Relaxed structures from a DFT study of an adlayer of SiH3 on Si/Ti-terminated Ti5Si3(0001)

They can include metastable forms and reference structures, such as a clean host or a free molecule. Learned potentials proposed many of the starting structures, and made any amorphous part.

A slab (H15Si41Ti54, net moment 1.1 μB), relaxed in rev-vdW-DF2 with the first 48 atoms held:
110
Lattice="12.894 0 0 -6.447 11.1665 0 0 0 25" pbc="T T F"
Si 6.447 0.807 6
Si 2.525 1.458 6
Si 10.369 1.458 6
Ti 0 1.858 6
Ti 4.838 2.793 6
Ti 8.056 2.793 6
Si 0 4.529 6
Si 3.922 5.18 6
Si 8.972 5.18 6
Ti 6.447 5.58 6
Ti -1.609 6.515 6
Ti 1.609 6.515 6
Si 6.447 8.251 6
Si -2.525 8.902 6
Si 2.525 8.902 6
Ti 0 9.303 6
Ti -4.838 10.237 6
Ti 4.838 10.237 6
Ti 4.298 0 7.276
Ti 8.596 0 7.276
Ti -2.149 3.722 7.276
Ti 2.149 3.722 7.276
Ti -4.298 7.444 7.276
Ti 4.298 7.444 7.276
Ti 1.609 0.929 8.552
Ti 11.285 0.929 8.552
Ti 6.447 1.864 8.552
Si 3.922 2.264 8.552
Si 8.972 2.264 8.552
Si 0 2.915 8.552
Ti 4.838 4.651 8.552
Ti 8.056 4.651 8.552
Ti 0 5.586 8.552
Si -2.525 5.987 8.552
Si 2.525 5.987 8.552
Si 6.447 6.637 8.552
Ti -1.609 8.373 8.552
Ti 1.609 8.373 8.552
Ti 6.447 9.308 8.552
Si -3.922 9.709 8.552
Si 3.922 9.709 8.552
Si 0 10.36 8.552
Ti 4.298 0 9.829
Ti 8.596 0 9.829
Ti -2.149 3.722 9.829
Ti 2.149 3.722 9.829
Ti -4.298 7.444 9.829
Ti 4.298 7.444 9.829
Ti 4.85 2.805 11.029
Ti -1.542 6.563 11.006
Ti 4.845 10.245 11.035
Ti -4.904 10.277 11.005
Si 6.464 0.795 11.097
Si 10.342 1.471 11.069
Ti 0.002 1.828 11.069
Ti 8.046 2.829 11.059
Si 3.884 5.192 11.142
Ti 6.456 5.533 11.105
Ti 1.593 6.531 11.061
Si 6.427 8.216 11.072
Si 2.555 8.916 11.107
Ti -0.008 9.298 11.059
Si 2.553 1.483 11.202
Si 0.018 4.505 11.179
Si 9.032 5.207 11.154
Si -2.574 8.939 11.168
Ti 4.338 0.025 12.464
Ti 8.623 0.011 12.521
Ti -2.115 3.698 12.475
Ti 8.505 7.418 12.487
Ti 2.135 3.724 12.58
Ti 4.317 7.421 12.552
Ti 11.3 0.844 13.444
Si -2.5 6.113 13.378
Ti 6.435 9.425 13.415
Si -3.952 9.659 13.371
Ti 6.507 2.013 13.488
Si 3.964 2.295 13.534
Ti 1.568 8.389 13.476
Si 9.001 2.254 13.594
Si 0.041 2.822 13.587
Ti 4.871 4.671 13.586
Si 2.487 5.992 13.603
Ti -1.598 8.473 13.64
Si 3.902 9.669 13.626
Si 0.048 10.419 13.579
Ti 8.198 4.689 13.653
Si 6.461 6.64 13.735
Ti 1.762 0.855 13.922
Ti -0.1 5.521 13.901
Si -2.251 10.867 14.946
Si 10.574 4.008 14.957
H 11.413 0.911 15.437
H 6.32 2.115 15.438
Si 6.424 3.707 15.399
H 9.18 4.739 15.391
H 1.621 8.227 15.434
H -2.189 9.286 15.368
Si 6.238 11.162 15.4
H 2.749 0.156 15.484
H 4.984 4.376 15.526
H -1.194 5.026 15.476
Si 0.165 7.608 15.46
H 0.981 0.989 15.724
H 0.448 6.059 15.688
H 4.964 0.244 16.112
H 10.669 3.063 16.117
H 6.127 10.408 16.691
H 6.906 3.949 16.794
H -0.248 7.98 16.851

A slab (H18Si42Ti54, net moment 1.1 μB), relaxed in rev-vdW-DF2 with the first 48 atoms held:
114
Lattice="12.894 0 0 -6.447 11.1665 0 0 0 25" pbc="T T F"
Si 6.447 0.807 6
Si 2.525 1.458 6
Si 10.369 1.458 6
Ti 0 1.858 6
Ti 4.838 2.793 6
Ti 8.056 2.793 6
Si 0 4.529 6
Si 3.922 5.18 6
Si 8.972 5.18 6
Ti 6.447 5.58 6
Ti -1.609 6.515 6
Ti 1.609 6.515 6
Si 6.447 8.251 6
Si -2.525 8.902 6
Si 2.525 8.902 6
Ti 0 9.303 6
Ti -4.838 10.237 6
Ti 4.838 10.237 6
Ti 4.298 0 7.276
Ti 8.596 0 7.276
Ti -2.149 3.722 7.276
Ti 2.149 3.722 7.276
Ti -4.298 7.444 7.276
Ti 4.298 7.444 7.276
Ti 1.609 0.929 8.552
Ti 11.285 0.929 8.552
Ti 6.447 1.864 8.552
Si 3.922 2.264 8.552
Si 8.972 2.264 8.552
Si 0 2.915 8.552
Ti 4.838 4.651 8.552
Ti 8.056 4.651 8.552
Ti 0 5.586 8.552
Si -2.525 5.987 8.552
Si 2.525 5.987 8.552
Si 6.447 6.637 8.552
Ti -1.609 8.373 8.552
Ti 1.609 8.373 8.552
Ti 6.447 9.308 8.552
Si -3.922 9.709 8.552
Si 3.922 9.709 8.552
Si 0 10.36 8.552
Ti 4.298 0 9.829
Ti 8.596 0 9.829
Ti -2.149 3.722 9.829
Ti 2.149 3.722 9.829
Ti -4.298 7.444 9.829
Ti 4.298 7.444 9.829
Si 2.533 1.465 11.044
Ti -0.026 1.839 11.036
Ti 7.989 2.815 10.966
Si 8.98 5.187 11.045
Ti 6.421 5.562 11.036
Ti 1.542 6.538 10.966
Si 2.533 8.909 11.044
Ti -0.025 9.284 11.036
Ti -4.905 10.259 10.966
Ti 4.855 2.825 11.138
Ti -1.592 6.548 11.138
Ti 4.855 10.27 11.138
Si 6.434 0.777 11.153
Si 10.31 1.493 11.227
Si -0.013 4.5 11.153
Si 3.863 5.215 11.227
Si 6.433 8.222 11.153
Si -2.584 8.937 11.226
Ti 4.275 0.108 12.535
Ti 2.126 3.638 12.48
Ti -2.173 3.83 12.535
Ti 8.573 7.36 12.48
Ti 4.275 7.553 12.535
Ti 2.127 11.082 12.48
Si 8.948 2.309 13.302
Si 2.502 6.031 13.301
Si -3.944 9.753 13.301
Ti 1.509 0.867 13.442
Ti 7.956 4.59 13.443
Ti 1.51 8.312 13.442
Si -0.086 2.87 13.523
Si 6.361 6.593 13.524
Si -0.086 10.314 13.523
Ti 6.485 1.857 13.649
Ti 0.038 5.58 13.647
Ti 6.486 9.302 13.647
Si 3.923 2.265 13.759
Si -2.524 5.987 13.759
Si 3.924 9.709 13.759
Ti 11.086 0.967 13.911
Ti 4.639 4.689 13.911
Ti -1.807 8.41 13.91
Si 8.505 0.346 14.94
Si 2.058 4.069 14.94
Si -4.39 7.791 14.939
H 7.319 1.441 15.346
H 0.874 5.167 15.345
H 7.321 8.89 15.344
Si 0.123 0.063 15.449
H 1.427 0.982 15.377
H 9.833 1.135 15.447
Si 6.571 3.785 15.449
H 7.874 4.705 15.378
H 3.387 4.857 15.448
Si 0.124 7.507 15.449
H 1.427 8.428 15.377
H -3.06 8.579 15.447
H 11.793 1.041 15.691
H 5.345 4.761 15.692
H -1.103 8.482 15.691
H 1.862 3.217 16.155
H 8.308 6.94 16.155
H 1.864 10.661 16.155
H 6.707 3.342 16.872
H 0.26 7.064 16.872
H -6.187 10.786 16.872

A slab (H18Si42Ti54, net moment 1.1 μB), relaxed in rev-vdW-DF2 with the first 48 atoms held:
114
Lattice="12.894 0 0 -6.447 11.1665 0 0 0 25" pbc="T T F"
Si 6.447 0.807 6
Si 2.525 1.458 6
Si 10.369 1.458 6
Ti 0 1.858 6
Ti 4.838 2.793 6
Ti 8.056 2.793 6
Si 0 4.529 6
Si 3.922 5.18 6
Si 8.972 5.18 6
Ti 6.447 5.58 6
Ti -1.609 6.515 6
Ti 1.609 6.515 6
Si 6.447 8.251 6
Si -2.525 8.902 6
Si 2.525 8.902 6
Ti 0 9.303 6
Ti -4.838 10.237 6
Ti 4.838 10.237 6
Ti 4.298 0 7.276
Ti 8.596 0 7.276
Ti -2.149 3.722 7.276
Ti 2.149 3.722 7.276
Ti -4.298 7.444 7.276
Ti 4.298 7.444 7.276
Ti 1.609 0.929 8.552
Ti 11.285 0.929 8.552
Ti 6.447 1.864 8.552
Si 3.922 2.264 8.552
Si 8.972 2.264 8.552
Si 0 2.915 8.552
Ti 4.838 4.651 8.552
Ti 8.056 4.651 8.552
Ti 0 5.586 8.552
Si -2.525 5.987 8.552
Si 2.525 5.987 8.552
Si 6.447 6.637 8.552
Ti -1.609 8.373 8.552
Ti 1.609 8.373 8.552
Ti 6.447 9.308 8.552
Si -3.922 9.709 8.552
Si 3.922 9.709 8.552
Si 0 10.36 8.552
Ti 4.298 0 9.829
Ti 8.596 0 9.829
Ti -2.149 3.722 9.829
Ti 2.149 3.722 9.829
Ti -4.298 7.444 9.829
Ti 4.298 7.444 9.829
Ti 8.058 2.811 11.049
Ti 6.458 5.489 11.028
Ti -1.539 6.571 11.027
Ti -0.017 9.295 11.05
Ti 4.853 10.227 11.049
Ti -4.922 10.272 11.029
Si 6.454 0.786 11.076
Si 10.347 1.462 11.076
Ti -0.003 1.85 11.057
Ti 4.846 2.796 11.057
Si 9.04 5.196 11.146
Ti 1.602 6.523 11.057
Si 6.427 8.183 11.147
Si 2.539 8.919 11.076
Si -2.574 8.953 11.148
Si 2.534 1.488 11.188
Si 0.022 4.507 11.186
Si 3.889 5.173 11.188
Ti 4.297 0.049 12.477
Ti 8.596 -0.001 12.504
Ti -2.106 3.699 12.476
Ti -4.298 7.443 12.453
Ti 4.257 7.42 12.476
Ti 2.148 3.723 12.607
Ti 11.342 0.799 13.429
Ti 6.531 1.982 13.428
Si -2.508 6.093 13.412
Si 6.531 6.57 13.413
Ti 1.468 8.39 13.429
Si -4.021 9.669 13.412
Si 9.034 2.221 13.562
Si 3.988 2.346 13.576
Si 0.037 2.816 13.577
Ti 8.177 4.624 13.646
Si 2.421 6.005 13.576
Ti -1.645 8.491 13.646
Ti 6.365 9.216 13.647
Si 3.855 9.677 13.562
Si 0.006 10.437 13.563
Ti 1.738 0.86 13.943
Ti 4.831 4.797 13.94
Ti -0.122 5.508 13.94
Si 10.57 3.98 14.957
Si 4.608 7.468 14.957
Si -2.284 10.886 14.957
H 11.395 0.931 15.386
H 6.387 1.959 15.384
H 9.162 4.704 15.379
H 1.558 8.275 15.386
H 5.941 8.325 15.379
H -2.208 9.304 15.379
H 2.727 0.189 15.509
Si 6.566 3.526 15.457
H -1.199 4.988 15.507
H 4.918 5.99 15.508
Si 0.111 7.646 15.458
Si 6.217 11.161 15.458
H 0.968 1.006 15.717
H 5.09 4.058 15.715
H 0.389 6.102 15.714
H 4.948 0.258 16.115
H 10.645 3.031 16.114
H 3.75 7.88 16.115
H 7.091 3.657 16.853
H -0.266 8.036 16.853
H 6.067 10.638 16.853

A slab (H18Si42Ti54, net moment 1.1 μB), relaxed in rev-vdW-DF2 with the first 48 atoms held:
114
Lattice="12.894 0 0 -6.447 11.1665 0 0 0 25" pbc="T T F"
Si 6.447 0.807 6
Si 2.525 1.458 6
Si 10.369 1.458 6
Ti 0 1.858 6
Ti 4.838 2.793 6
Ti 8.056 2.793 6
Si 0 4.529 6
Si 3.922 5.18 6
Si 8.972 5.18 6
Ti 6.447 5.58 6
Ti -1.609 6.515 6
Ti 1.609 6.515 6
Si 6.447 8.251 6
Si -2.525 8.902 6
Si 2.525 8.902 6
Ti 0 9.303 6
Ti -4.838 10.237 6
Ti 4.838 10.237 6
Ti 4.298 0 7.276
Ti 8.596 0 7.276
Ti -2.149 3.722 7.276
Ti 2.149 3.722 7.276
Ti -4.298 7.444 7.276
Ti 4.298 7.444 7.276
Ti 1.609 0.929 8.552
Ti 11.285 0.929 8.552
Ti 6.447 1.864 8.552
Si 3.922 2.264 8.552
Si 8.972 2.264 8.552
Si 0 2.915 8.552
Ti 4.838 4.651 8.552
Ti 8.056 4.651 8.552
Ti 0 5.586 8.552
Si -2.525 5.987 8.552
Si 2.525 5.987 8.552
Si 6.447 6.637 8.552
Ti -1.609 8.373 8.552
Ti 1.609 8.373 8.552
Ti 6.447 9.308 8.552
Si -3.922 9.709 8.552
Si 3.922 9.709 8.552
Si 0 10.36 8.552
Ti 4.298 0 9.829
Ti 8.596 0 9.829
Ti -2.149 3.722 9.829
Ti 2.149 3.722 9.829
Ti -4.298 7.444 9.829
Ti 4.298 7.444 9.829
Ti 0.017 1.848 11.009
Ti 4.857 2.783 11.021
Ti 6.474 5.506 10.98
Ti -1.538 6.538 10.955
Si -2.534 8.916 11.049
Ti 0.018 9.279 11.043
Ti 4.907 10.252 10.986
Si 6.448 0.764 11.146
Si 10.365 1.467 11.056
Ti 8.032 2.821 11.128
Si 3.914 5.168 11.057
Ti -4.872 10.238 11.126
Si 2.568 1.473 11.167
Si 0.023 4.496 11.183
Si 9.033 5.207 11.217
Ti 1.598 6.551 11.156
Si 6.442 8.184 11.215
Si 2.575 8.95 11.231
Ti 8.619 0.136 12.539
Ti 10.756 3.651 12.467
Ti 2.223 3.792 12.549
Ti 4.254 7.367 12.481
Ti -4.273 7.495 12.481
Ti -2.163 11.073 12.544
Si -2.459 6.039 13.277
Si 6.43 6.535 13.324
Si 3.934 9.761 13.318
Ti -1.48 8.363 13.433
Ti 11.421 0.871 13.482
Si 3.898 2.184 13.543
Si 0.073 2.912 13.47
Ti 4.943 4.503 13.479
Ti 1.567 0.858 13.57
Ti 6.472 1.928 13.559
Si 0.057 10.39 13.581
Si 8.992 2.319 13.747
Ti -0.036 5.581 13.672
Si -3.929 9.686 13.72
Si 2.503 5.97 13.784
Ti 8.228 4.825 13.937
Ti 1.748 8.419 13.883
Ti 6.368 9.111 13.89
Si -2.079 4.049 14.943
Si 8.303 7.393 14.989
Si 4.219 7.751 14.975
H 11.545 0.92 15.413
H 4.941 4.377 15.41
H -0.889 5.138 15.358
H -1.419 8.494 15.37
H 5.25 8.982 15.42
Si -0.004 0.045 15.457
H 1.314 0.957 15.485
H 6.293 2.066 15.481
Si 6.388 3.669 15.45
H 9.474 4.744 15.502
H 7.786 5.884 15.467
Si -0.149 7.535 15.454
H 7.047 8.208 15.52
H 2.929 8.549 15.472
H 1.057 8.534 15.674
H 11.049 3.168 16.13
H -3.669 7.651 16.144
H 4.451 6.857 16.157
H 6.643 3.846 16.915
H -0.288 7.086 16.875
H 6.423 10.916 16.924

A slab (H24Si44Ti54, net moment 1.1 μB), relaxed in rev-vdW-DF2 with the first 48 atoms held:
122
Lattice="12.894 0 0 -6.447 11.1665 0 0 0 25" pbc="T T F"
Si 6.447 0.807 6
Si 2.525 1.458 6
Si 10.369 1.458 6
Ti 0 1.858 6
Ti 4.838 2.793 6
Ti 8.056 2.793 6
Si 0 4.529 6
Si 3.922 5.18 6
Si 8.972 5.18 6
Ti 6.447 5.58 6
Ti -1.609 6.515 6
Ti 1.609 6.515 6
Si 6.447 8.251 6
Si -2.525 8.902 6
Si 2.525 8.902 6
Ti 0 9.303 6
Ti -4.838 10.237 6
Ti 4.838 10.237 6
Ti 4.298 0 7.276
Ti 8.596 0 7.276
Ti -2.149 3.722 7.276
Ti 2.149 3.722 7.276
Ti -4.298 7.444 7.276
Ti 4.298 7.444 7.276
Ti 1.609 0.929 8.552
Ti 11.285 0.929 8.552
Ti 6.447 1.864 8.552
Si 3.922 2.264 8.552
Si 8.972 2.264 8.552
Si 0 2.915 8.552
Ti 4.838 4.651 8.552
Ti 8.056 4.651 8.552
Ti 0 5.586 8.552
Si -2.525 5.987 8.552
Si 2.525 5.987 8.552
Si 6.447 6.637 8.552
Ti -1.609 8.373 8.552
Ti 1.609 8.373 8.552
Ti 6.447 9.308 8.552
Si -3.922 9.709 8.552
Si 3.922 9.709 8.552
Si 0 10.36 8.552
Ti 4.298 0 9.829
Ti 8.596 0 9.829
Ti -2.149 3.722 9.829
Ti 2.149 3.722 9.829
Ti -4.298 7.444 9.829
Ti 4.298 7.444 9.829
Ti 0.019 1.795 11.021
Ti 8.026 2.807 11.015
Ti 4.894 2.856 11.021
Ti 6.435 5.577 11.035
Ti 1.534 6.553 11.018
Ti 0.001 9.282 11.007
Ti 4.885 10.261 10.997
Si 6.435 0.79 11.15
Si 10.338 1.473 11.123
Si 8.997 5.193 11.089
Ti -1.587 6.504 11.065
Si 6.466 8.234 11.137
Si -2.541 8.891 11.101
Si 2.558 8.934 11.122
Ti -4.822 10.254 11.116
Si 2.588 1.479 11.185
Si -0.01 4.479 11.163
Si 3.87 5.228 11.171
Ti 8.567 0.009 12.405
Ti 10.748 3.676 12.48
Ti 2.122 3.754 12.486
Ti -4.278 7.424 12.54
Ti 4.303 7.498 12.459
Ti -2.119 11.123 12.498
Si 3.977 2.35 13.356
Si 8.888 2.286 13.413
Si 0.037 2.723 13.437
Ti 7.928 4.615 13.442
Si 2.455 6.145 13.371
Si 3.975 9.865 13.361
Si 0.032 10.223 13.45
Si 6.433 6.617 13.485
Ti -1.493 8.201 13.47
Si -2.551 5.917 13.553
Ti 6.435 9.316 13.612
Si -3.871 9.632 13.656
Ti 1.819 0.885 13.887
Ti 6.405 1.731 13.89
Ti 4.69 4.735 13.91
Ti 0.032 5.414 13.89
Ti 11.132 1.054 14.163
Ti 1.818 8.545 14.169
Si 8.535 0.116 14.848
Si 4.475 7.768 14.92
Si 4.327 0.294 14.984
Si -1.95 3.74 14.977
Si 2.168 4.051 14.962
H 5.67 8.864 15.333
H 7.843 4.743 15.371
H -1.448 8.359 15.406
H 7.434 1.008 15.547
H 3.018 1.075 15.461
H 5.358 1.476 15.474
Si 6.619 3.741 15.496
H -0.692 4.568 15.505
H 3.517 4.72 15.498
H 1.143 5.225 15.464
H 9.807 0.647 15.632
H 11.268 2.299 15.613
Si -0.216 7.362 15.553
H 3.108 8.311 15.596
Si -6.289 10.91 15.58
H 1.229 0.885 15.699
H 5.363 4.679 15.695
H 1.898 9.958 15.665
H 11.767 0.621 15.88
H 1.084 8.225 15.875
H 1.972 3.109 16.116
H 10.005 4.15 16.072
H 4.763 6.874 16.096
H -1.95 10.546 16.159
H 6.8 3.431 16.953
H -0.46 6.997 16.987
H 6.752 10.412 16.987

A slab (H24Si44Ti54, net moment 1 μB), relaxed in rev-vdW-DF2 with the first 48 atoms held:
122
Lattice="12.894 0 0 -6.447 11.1665 0 0 0 25" pbc="T T F"
Si 6.447 0.807 6
Si 2.525 1.458 6
Si 10.369 1.458 6
Ti 0 1.858 6
Ti 4.838 2.793 6
Ti 8.056 2.793 6
Si 0 4.529 6
Si 3.922 5.18 6
Si 8.972 5.18 6
Ti 6.447 5.58 6
Ti -1.609 6.515 6
Ti 1.609 6.515 6
Si 6.447 8.251 6
Si -2.525 8.902 6
Si 2.525 8.902 6
Ti 0 9.303 6
Ti -4.838 10.237 6
Ti 4.838 10.237 6
Ti 4.298 0 7.276
Ti 8.596 0 7.276
Ti -2.149 3.722 7.276
Ti 2.149 3.722 7.276
Ti -4.298 7.444 7.276
Ti 4.298 7.444 7.276
Ti 1.609 0.929 8.552
Ti 11.285 0.929 8.552
Ti 6.447 1.864 8.552
Si 3.922 2.264 8.552
Si 8.972 2.264 8.552
Si 0 2.915 8.552
Ti 4.838 4.651 8.552
Ti 8.056 4.651 8.552
Ti 0 5.586 8.552
Si -2.525 5.987 8.552
Si 2.525 5.987 8.552
Si 6.447 6.637 8.552
Ti -1.609 8.373 8.552
Ti 1.609 8.373 8.552
Ti 6.447 9.308 8.552
Si -3.922 9.709 8.552
Si 3.922 9.709 8.552
Si 0 10.36 8.552
Ti 4.298 0 9.829
Ti 8.596 0 9.829
Ti -2.149 3.722 9.829
Ti 2.149 3.722 9.829
Ti -4.298 7.444 9.829
Ti 4.298 7.444 9.829
Ti 0.014 1.806 10.972
Ti 8.036 2.789 11.037
Ti 6.421 5.535 11.025
Ti 1.544 6.55 11.012
Ti -0.008 9.279 11.027
Ti -4.841 10.236 11.043
Ti 4.916 10.26 11.012
Si 6.428 0.775 11.112
Si 2.574 1.467 11.076
Ti 4.863 2.831 11.087
Si 3.861 5.206 11.147
Si 8.98 5.187 11.058
Ti -1.602 6.517 11.096
Si -2.559 8.912 11.138
Si 2.565 8.948 11.145
Si 10.348 1.467 11.18
Si -0.022 4.483 11.196
Si 6.476 8.203 11.177
Ti 4.302 7.446 12.377
Ti 8.59 0.017 12.494
Ti 2.138 3.732 12.46
Ti 10.683 3.725 12.482
Ti 4.305 0.001 12.601
Ti -4.26 7.377 12.551
Si -0.001 2.822 13.313
Si 4.02 9.745 13.34
Ti 1.509 0.804 13.385
Ti 7.932 4.596 13.435
Si 2.455 6.106 13.361
Si 6.426 6.593 13.448
Ti 6.347 1.997 13.51
Si 8.894 2.279 13.511
Ti -1.552 8.287 13.538
Si 0.07 10.251 13.464
Si 3.839 2.308 13.559
Si -3.921 9.641 13.568
Si -2.517 5.944 13.652
Ti 11.231 0.979 13.897
Ti 0.036 5.394 13.919
Ti 6.432 9.202 13.867
Ti 4.65 4.78 14.123
Ti 1.83 8.509 14.168
Si 4.357 7.489 14.812
Si -1.905 3.592 14.97
Si 2.131 3.967 14.963
Si 2.446 11.129 14.99
Si 5.072 0.275 15.206
H 1.669 0.731 15.323
H 6.064 1.568 15.327
H 7.88 4.756 15.365
Si 0.229 0.096 15.495
H 10.405 0.258 15.49
H 11.462 2.1 15.461
Si 6.703 3.689 15.451
H -0.649 4.423 15.503
H 1.141 5.194 15.462
H -1.439 8.364 15.473
H 5.43 8.368 15.542
H 3.451 4.587 15.608
H 4.598 6.152 15.593
Si -0.21 7.357 15.568
H 3.044 7.869 15.609
H 2.348 9.66 15.614
H 6.91 9.696 15.668
H 5.385 4.495 15.836
H 1.031 8.315 15.863
H 8.178 0.638 16.119
H 3.921 0.653 16.091
H 1.847 3.007 16.079
H 10.079 3.884 16.125
H -0.533 10.598 16.136
H 6.979 3.198 16.838
H 0.038 0.398 16.951
H -0.422 6.983 17.005

A slab (H24Si44Ti54, net moment 1 μB), relaxed in rev-vdW-DF2 with the first 48 atoms held:
122
Lattice="12.894 0 0 -6.447 11.1665 0 0 0 25" pbc="T T F"
Si 6.447 0.807 6
Si 2.525 1.458 6
Si 10.369 1.458 6
Ti 0 1.858 6
Ti 4.838 2.793 6
Ti 8.056 2.793 6
Si 0 4.529 6
Si 3.922 5.18 6
Si 8.972 5.18 6
Ti 6.447 5.58 6
Ti -1.609 6.515 6
Ti 1.609 6.515 6
Si 6.447 8.251 6
Si -2.525 8.902 6
Si 2.525 8.902 6
Ti 0 9.303 6
Ti -4.838 10.237 6
Ti 4.838 10.237 6
Ti 4.298 0 7.276
Ti 8.596 0 7.276
Ti -2.149 3.722 7.276
Ti 2.149 3.722 7.276
Ti -4.298 7.444 7.276
Ti 4.298 7.444 7.276
Ti 1.609 0.929 8.552
Ti 11.285 0.929 8.552
Ti 6.447 1.864 8.552
Si 3.922 2.264 8.552
Si 8.972 2.264 8.552
Si 0 2.915 8.552
Ti 4.838 4.651 8.552
Ti 8.056 4.651 8.552
Ti 0 5.586 8.552
Si -2.525 5.987 8.552
Si 2.525 5.987 8.552
Si 6.447 6.637 8.552
Ti -1.609 8.373 8.552
Ti 1.609 8.373 8.552
Ti 6.447 9.308 8.552
Si -3.922 9.709 8.552
Si 3.922 9.709 8.552
Si 0 10.36 8.552
Ti 4.298 0 9.829
Ti 8.596 0 9.829
Ti -2.149 3.722 9.829
Ti 2.149 3.722 9.829
Ti -4.298 7.444 9.829
Ti 4.298 7.444 9.829
Ti -0.004 1.837 10.994
Ti 8.002 2.802 10.974
Si 8.973 5.182 11.034
Ti 6.418 5.561 11.018
Ti 1.56 6.547 10.995
Ti -4.88 10.26 10.976
Ti 4.891 10.281 11.015
Si 6.43 0.779 11.137
Si 2.555 1.467 11.074
Ti -1.606 6.524 11.089
Si 2.552 8.925 11.118
Ti -0.011 9.285 11.071
Si 10.316 1.489 11.184
Ti 4.871 2.837 11.161
Si -0.005 4.501 11.2
Si 3.866 5.216 11.204
Si 6.446 8.23 11.151
Si -2.573 8.919 11.206
Ti 4.31 0.044 12.547
Ti 2.163 3.666 12.49
Ti 10.702 3.761 12.474
Ti 8.547 7.36 12.475
Ti 4.302 7.522 12.473
Ti 2.098 11.12 12.477
Si 8.924 2.28 13.331
Si 2.491 6.057 13.315
Si -3.95 9.722 13.308
Ti 1.486 0.826 13.445
Si -0.027 2.846 13.383
Ti 7.856 4.524 13.389
Si 4.034 9.902 13.395
Si -2.516 5.985 13.535
Si 6.368 6.532 13.48
Si -0.055 10.236 13.563
Ti 6.465 1.817 13.661
Si 3.903 2.214 13.745
Ti 4.658 4.643 13.912
Ti 0.051 5.476 13.881
Ti -1.8 8.369 13.868
Ti 1.806 8.437 13.897
Ti 6.476 9.212 13.862
Ti 11.136 1.138 14.158
Si -4.306 7.708 14.948
Si 8.443 0.279 14.953
Si -1.967 3.842 14.973
Si 2.172 4.024 14.97
Si 4.357 7.787 14.952
H 7.816 4.689 15.324
H 1.496 0.965 15.367
H 7.261 1.337 15.387
H 1.153 5.24 15.417
H -3.008 8.529 15.429
H 7.52 8.832 15.433
Si 6.578 3.708 15.458
H -0.695 4.656 15.495
H 3.477 4.785 15.487
H 2.994 8.454 15.48
H 5.424 8.896 15.476
Si -6.187 11.13 15.539
H 9.796 0.924 15.57
H 11.27 2.414 15.599
Si -0.023 7.381 15.59
H 5.336 4.644 15.704
H 1.187 8.373 15.699
H -1.169 8.457 15.673
H 11.817 0.762 15.859
H 9.996 4.255 16.076
H 4.506 6.829 16.1
H 8.441 6.791 16.125
H 1.792 10.543 16.138
H 1.932 3.145 16.161
H 6.766 3.306 16.888
H -0.048 7.013 17.046
H -5.931 10.819 16.984

A slab (H24Si44Ti54, net moment 1 μB), relaxed in rev-vdW-DF2 with the first 48 atoms held:
122
Lattice="12.894 0 0 -6.447 11.1665 0 0 0 25" pbc="T T F"
Si 6.447 0.807 6
Si 2.525 1.458 6
Si 10.369 1.458 6
Ti 0 1.858 6
Ti 4.838 2.793 6
Ti 8.056 2.793 6
Si 0 4.529 6
Si 3.922 5.18 6
Si 8.972 5.18 6
Ti 6.447 5.58 6
Ti -1.609 6.515 6
Ti 1.609 6.515 6
Si 6.447 8.251 6
Si -2.525 8.902 6
Si 2.525 8.902 6
Ti 0 9.303 6
Ti -4.838 10.237 6
Ti 4.838 10.237 6
Ti 4.298 0 7.276
Ti 8.596 0 7.276
Ti -2.149 3.722 7.276
Ti 2.149 3.722 7.276
Ti -4.298 7.444 7.276
Ti 4.298 7.444 7.276
Ti 1.609 0.929 8.552
Ti 11.285 0.929 8.552
Ti 6.447 1.864 8.552
Si 3.922 2.264 8.552
Si 8.972 2.264 8.552
Si 0 2.915 8.552
Ti 4.838 4.651 8.552
Ti 8.056 4.651 8.552
Ti 0 5.586 8.552
Si -2.525 5.987 8.552
Si 2.525 5.987 8.552
Si 6.447 6.637 8.552
Ti -1.609 8.373 8.552
Ti 1.609 8.373 8.552
Ti 6.447 9.308 8.552
Si -3.922 9.709 8.552
Si 3.922 9.709 8.552
Si 0 10.36 8.552
Ti 4.298 0 9.829
Ti 8.596 0 9.829
Ti -2.149 3.722 9.829
Ti 2.149 3.722 9.829
Ti -4.298 7.444 9.829
Ti 4.298 7.444 9.829
Si 10.365 1.456 11.034
Ti 0.027 1.812 10.977
Ti 4.9 2.799 10.966
Si 3.919 5.182 11.008
Ti 6.478 5.549 11.007
Ti -1.531 6.525 10.967
Si -2.508 8.901 11.011
Ti 0.038 9.287 11.02
Ti 4.913 10.249 10.972
Ti 1.569 6.543 11.145
Si 6.463 0.767 11.179
Si 2.585 1.474 11.225
Ti 8.031 2.83 11.17
Si 0.007 4.473 11.217
Si 9.035 5.213 11.22
Si 6.455 8.198 11.223
Si 2.588 8.931 11.225
Ti -4.877 10.247 11.238
Ti 8.652 0.116 12.528
Ti 10.725 3.617 12.487
Ti 2.212 3.79 12.484
Ti 4.314 7.329 12.482
Ti -4.224 7.558 12.501
Ti -2.138 11.058 12.498
Si 3.976 2.277 13.308
Ti 5.046 4.533 13.346
Si -2.495 6.01 13.292
Si 3.916 9.706 13.294
Ti 11.437 0.798 13.41
Si 0.04 2.834 13.358
Ti -1.432 8.279 13.385
Si 6.552 6.577 13.468
Si 0.103 10.329 13.479
Si 2.491 6.002 13.616
Ti 6.433 1.845 13.667
Si 8.982 2.237 13.812
Si -3.934 9.803 13.76
Ti 8.225 4.665 13.879
Ti -0.054 5.436 13.883
Ti 1.73 8.376 13.881
Ti 6.349 9.183 13.889
Ti 1.779 1.139 14.162
Si 4.455 0.327 14.961
Si 1.95 3.839 14.991
Si -2.205 4.039 14.972
Si 4.213 7.709 14.956
H 11.384 1.002 15.329
H 5.052 4.745 15.277
H -1.45 8.384 15.321
H 5.635 1.405 15.377
Si 6.31 3.795 15.436
H -1.172 5.264 15.407
H 2.916 8.513 15.449
H 5.206 8.92 15.408
Si 12.615 0.009 15.526
H 0.674 4.627 15.524
H 9.405 4.856 15.462
Si -0.165 7.458 15.494
H 3.142 1.052 15.581
H 1.579 2.403 15.581
H 7.526 4.779 15.667
H 1.04 8.476 15.664
H 6.954 8.524 15.683
Si -4.401 8.645 15.724
H 1.099 0.742 15.856
H -3.93 7.261 16.009
H 2.887 4.208 16.106
H -1.769 10.596 16.141
H 10.921 3.175 16.176
H 4.415 6.825 16.151
H 6.128 3.392 16.866
H -4.129 9.514 16.916
H -0.333 7.192 16.961
H 5.913 10.862 16.971
